Relaxed surfaces of HfN (P63/mmc)

Miller indices refer to the conventional cell with roughly a = 3.1 Å, c = 10.9 Å. A slab's termination, or an adsorbate's site, needn't be the most stable one. Unless it was free, the lattice is the bulk crystal's, which may come from another functional.

A (10-10) slab (12 Hf and 12 N atoms), relaxed in r2SCAN:
24
Lattice="3.1705 0 0 0 10.6839 0 0 0 24.1526" pbc="T T F"
Hf 1.585 2.671 7.747
N 0 1.254 8.405
N 0 4.088 8.405
Hf 1.585 0.084 9.403
Hf 1.585 5.258 9.403
N 0 6.587 10.198
N 0 9.439 10.198
Hf 0 2.671 10.332
Hf 1.585 8.013 11.017
N 1.585 1.272 11.175
N 1.585 4.07 11.175
Hf 0 0 12.076
Hf 0 5.342 12.076
N 1.585 6.614 12.977
N 1.585 9.412 12.977
Hf 1.585 2.671 13.135
Hf 0 8.013 13.821
N 0 1.245 13.955
N 0 4.097 13.955
Hf 1.585 5.426 14.749
Hf 1.585 10.6 14.749
N 0 6.596 15.747
N 0 9.43 15.747
Hf 1.585 8.013 16.406

A (10-10) slab with O added as an adsorbate (24 Hf, 24 N and 1 O atoms), relaxed in r2SCAN with the first 32 atoms held:
49
Lattice="6.3411 0 0 0 10.6839 0 0 0 24.1526" pbc="T T F"
Hf 1.585 2.671 6.497
Hf 4.756 2.671 6.497
N 0 1.254 7.155
N 3.171 1.254 7.155
N 0 4.088 7.155
N 3.171 4.088 7.155
Hf 1.585 0.084 8.153
Hf 4.756 0.084 8.153
Hf 1.585 5.258 8.153
Hf 4.756 5.258 8.153
N 0 6.587 8.948
N 3.171 6.587 8.948
N 0 9.439 8.948
N 3.171 9.439 8.948
Hf 0 2.671 9.082
Hf 3.171 2.671 9.082
Hf 1.585 8.013 9.767
Hf 4.756 8.013 9.767
N 1.585 1.272 9.925
N 4.756 1.272 9.925
N 1.585 4.07 9.925
N 4.756 4.07 9.925
Hf 0 0 10.826
Hf 3.171 0 10.826
Hf 0 5.342 10.826
Hf 3.171 5.342 10.826
N 1.585 6.614 11.727
N 4.756 6.614 11.727
N 1.585 9.412 11.727
N 4.756 9.412 11.727
Hf 1.585 2.671 11.885
Hf 4.756 2.671 11.885
Hf 0 8.013 12.554
Hf 3.171 8.013 12.597
N 0 1.234 12.708
N 3.17 1.237 12.708
N 0 4.108 12.708
N 3.17 4.105 12.708
Hf 1.596 5.449 13.503
Hf 4.745 5.449 13.503
Hf 1.596 10.577 13.503
Hf 4.745 10.577 13.503
N 0.001 6.604 14.379
N 0.001 9.425 14.38
N 3.171 6.596 14.534
N 3.171 9.43 14.534
Hf 1.476 8.013 15.283
Hf 4.866 8.014 15.283
O 0 8.013 16.646
